Relaxed structures: Fm-3m VH2(111) on Fm-3m Cu(100)

7 cells of VH2(111) on 8 of Cu(100), with [1-21] along [011]; the film is strained by −1.4% and −2.5% in the plane and +1.0% along its normal. The learned potential PET-MAD placed the film on the substrate, for up to three pairs of terminations. DFT then relaxed up to 6 Å on each side of the interface, with the rest of the substrate held and the rest of the film rigid, and the same atoms of each slab alone.

The interface (56 Cu, 56 H and 28 V atoms), relaxed in r2SCAN+rVV10:
140
Lattice="-5.0479 0 0 -2.5239 -10.0957 0 0 0 34.56" pbc="T T F"
Cu -5.048 -7.573 6.877
Cu -2.524 -7.573 6.877
Cu -5.048 -5.049 6.877
Cu -2.524 -5.049 6.877
Cu -5.048 -2.525 6.877
Cu -2.524 -2.525 6.877
Cu -2.524 -0.001 6.877
Cu 0 -0.001 6.877
Cu -6.311 -8.835 8.595
Cu -3.787 -8.835 8.595
Cu -6.311 -6.311 8.595
Cu -3.787 -6.311 8.595
Cu -3.787 -3.787 8.595
Cu -1.263 -3.787 8.595
Cu -3.787 -1.263 8.595
Cu -1.263 -1.263 8.595
Cu -5.047 -7.571 10.373
Cu -2.523 -7.571 10.373
Cu -5.047 -5.047 10.373
Cu -2.523 -5.047 10.373
Cu -5.047 -2.523 10.373
Cu -2.523 -2.523 10.373
Cu -2.523 0.001 10.373
Cu 0.001 0.001 10.373
Cu -6.31 -8.834 12.127
Cu -3.786 -8.834 12.127
Cu -6.31 -6.31 12.127
Cu -3.786 -6.31 12.127
Cu -3.786 -3.786 12.127
Cu -1.262 -3.786 12.127
Cu -3.786 -1.262 12.127
Cu -1.262 -1.262 12.127
Cu -5.042 -10.094 13.895
Cu -5.045 -7.569 13.898
Cu -2.516 -7.574 13.893
Cu -5.047 -5.046 13.898
Cu -2.515 -5.05 13.891
Cu -5.046 -2.524 13.897
Cu -2.516 -2.524 13.892
Cu -5.042 -0.002 13.896
Cu -6.3 -8.822 15.672
Cu -3.771 -8.843 15.665
Cu -6.309 -6.303 15.681
Cu -3.767 -6.313 15.656
Cu -3.767 -3.784 15.653
Cu -1.263 -3.79 15.682
Cu -3.769 -1.255 15.66
Cu -1.256 -1.273 15.675
Cu -5.039 -10.075 17.444
Cu -5.022 -7.553 17.416
Cu -5.017 -5.045 17.406
Cu -5.019 -2.537 17.41
Cu -5.031 -0.022 17.431
Cu -2.531 -7.588 17.467
Cu -2.547 -5.05 17.485
Cu -2.54 -2.513 17.476
H -2.058 -6.577 18.95
H -2.061 -3.664 18.939
H -7.116 -9.472 18.993
H -4.612 -7.974 19.022
H -4.637 -5.111 19.045
H -4.624 -2.249 19.033
H -2.063 -0.759 18.978
V -3.739 -9.398 19.715
V -6.271 -8.034 19.74
V -3.74 -6.529 19.69
V -3.743 -3.685 19.687
V -3.74 -0.829 19.705
V -6.285 -5.122 19.763
V -1.231 -2.206 19.75
H -5.414 -9.467 20.348
H -5.42 -6.568 20.345
H -5.423 -3.667 20.344
H -0.369 -0.767 20.345
H -2.896 -7.973 20.355
H -2.906 -5.108 20.363
H -2.9 -2.251 20.359
H -3.743 -9.437 21.527
H -6.267 -8.001 21.542
H -3.747 -6.554 21.513
H -3.749 -3.672 21.512
H -1.22 -2.227 21.549
H -3.744 -0.79 21.52
H -6.269 -5.114 21.557
V -5.421 -9.446 22.174
V -2.9 -7.992 22.175
V -5.418 -6.559 22.176
V -2.904 -5.112 22.179
V -5.419 -3.669 22.176
V -2.902 -2.232 22.178
V -0.371 -0.781 22.174
H -7.099 -9.436 22.801
H -4.576 -8.002 22.8
H -2.051 -6.553 22.804
H -4.579 -5.114 22.8
H -2.051 -3.671 22.804
H -4.578 -2.226 22.8
H -2.05 -0.79 22.802
H -5.432 -9.443 23.99
H -2.908 -8.001 23.99
H -5.432 -6.558 23.99
H -2.908 -5.116 23.99
H -5.432 -3.674 23.99
H -2.908 -2.232 23.99
H -0.384 -0.789 23.99
V -7.109 -9.441 24.612
V -4.585 -7.999 24.612
V -2.062 -6.557 24.612
V -4.585 -5.115 24.612
V -2.062 -3.672 24.612
V -4.585 -2.23 24.612
V -2.062 -0.788 24.612
H -3.736 -9.442 25.248
H -6.26 -8 25.248
H -3.736 -6.557 25.248
H -6.26 -5.115 25.248
H -3.736 -3.673 25.248
H -1.212 -2.231 25.248
H -3.736 -0.788 25.248
H -7.106 -9.451 26.428
H -4.582 -8.009 26.428
H -2.058 -6.567 26.428
H -4.582 -5.125 26.428
H -2.058 -3.683 26.428
H -4.582 -2.24 26.428
H -2.058 -0.798 26.428
V -3.731 -9.452 26.991
V -6.255 -8.009 26.991
V -3.731 -6.567 26.991
V -6.255 -5.125 26.991
V -3.731 -3.683 26.991
V -1.207 -2.24 26.991
V -3.731 -0.798 26.991
H -5.41 -9.45 27.796
H -2.886 -8.008 27.796
H -5.41 -6.566 27.796
H -2.886 -5.124 27.796
H -5.41 -3.682 27.796
H -2.886 -2.239 27.796
H -0.362 -0.797 27.796

The strained slab of Fm-3m VH2(111) alone (56 H and 28 V atoms), relaxed in r2SCAN+rVV10:
84
Lattice="-5.0479 0 0 -2.5239 -10.0957 0 0 0 22.4" pbc="T T F"
H -7.093 -9.438 6.713
H -4.569 -7.996 6.713
H -2.045 -6.554 6.712
H -4.569 -5.112 6.712
H -2.045 -3.669 6.713
H -4.569 -2.227 6.712
H -2.045 -0.785 6.712
V -3.723 -9.439 7.567
V -6.247 -7.995 7.567
V -3.722 -6.554 7.568
V -6.247 -5.112 7.568
V -3.724 -3.669 7.567
V -1.199 -2.227 7.567
V -3.722 -0.785 7.567
H -5.398 -9.438 8.148
H -2.874 -7.996 8.148
H -5.397 -6.554 8.148
H -2.874 -5.111 8.148
H -5.398 -3.669 8.148
H -2.873 -2.227 8.148
H -0.349 -0.784 8.148
H -3.722 -9.438 9.329
H -6.246 -7.996 9.329
H -3.722 -6.554 9.33
H -6.246 -5.112 9.33
H -3.722 -3.669 9.329
H -1.198 -2.227 9.329
H -3.722 -0.785 9.329
V -5.397 -9.438 9.973
V -2.874 -7.996 9.973
V -5.398 -6.554 9.973
V -2.874 -5.112 9.973
V -5.397 -3.67 9.973
V -2.874 -2.227 9.973
V -0.35 -0.785 9.973
H -7.076 -9.438 10.604
H -4.552 -7.996 10.604
H -2.028 -6.554 10.604
H -4.552 -5.112 10.604
H -2.028 -3.669 10.604
H -4.552 -2.227 10.604
H -2.028 -0.785 10.604
H -5.403 -9.438 11.792
H -2.879 -7.996 11.792
H -5.403 -6.553 11.792
H -2.879 -5.111 11.792
H -5.403 -3.669 11.792
H -2.879 -2.227 11.792
H -0.355 -0.784 11.792
V -7.08 -9.437 12.414
V -4.556 -7.994 12.414
V -2.033 -6.552 12.414
V -4.556 -5.11 12.414
V -2.033 -3.668 12.414
V -4.556 -2.225 12.414
V -2.033 -0.783 12.414
H -3.707 -9.437 13.05
H -6.231 -7.995 13.05
H -3.707 -6.553 13.05
H -6.231 -5.111 13.05
H -3.707 -3.668 13.05
H -1.183 -2.226 13.05
H -3.707 -0.784 13.05
H -7.077 -9.447 14.23
H -4.553 -8.005 14.23
H -2.029 -6.562 14.23
H -4.553 -5.12 14.23
H -2.029 -3.678 14.23
H -4.553 -2.236 14.23
H -2.029 -0.793 14.23
V -3.702 -9.447 14.793
V -6.226 -8.005 14.793
V -3.702 -6.562 14.793
V -6.226 -5.12 14.793
V -3.702 -3.678 14.793
V -1.178 -2.236 14.793
V -3.702 -0.793 14.793
H -5.381 -9.446 15.598
H -2.857 -8.004 15.598
H -5.381 -6.561 15.598
H -2.857 -5.119 15.598
H -5.381 -3.677 15.598
H -2.857 -2.235 15.598
H -0.333 -0.792 15.598
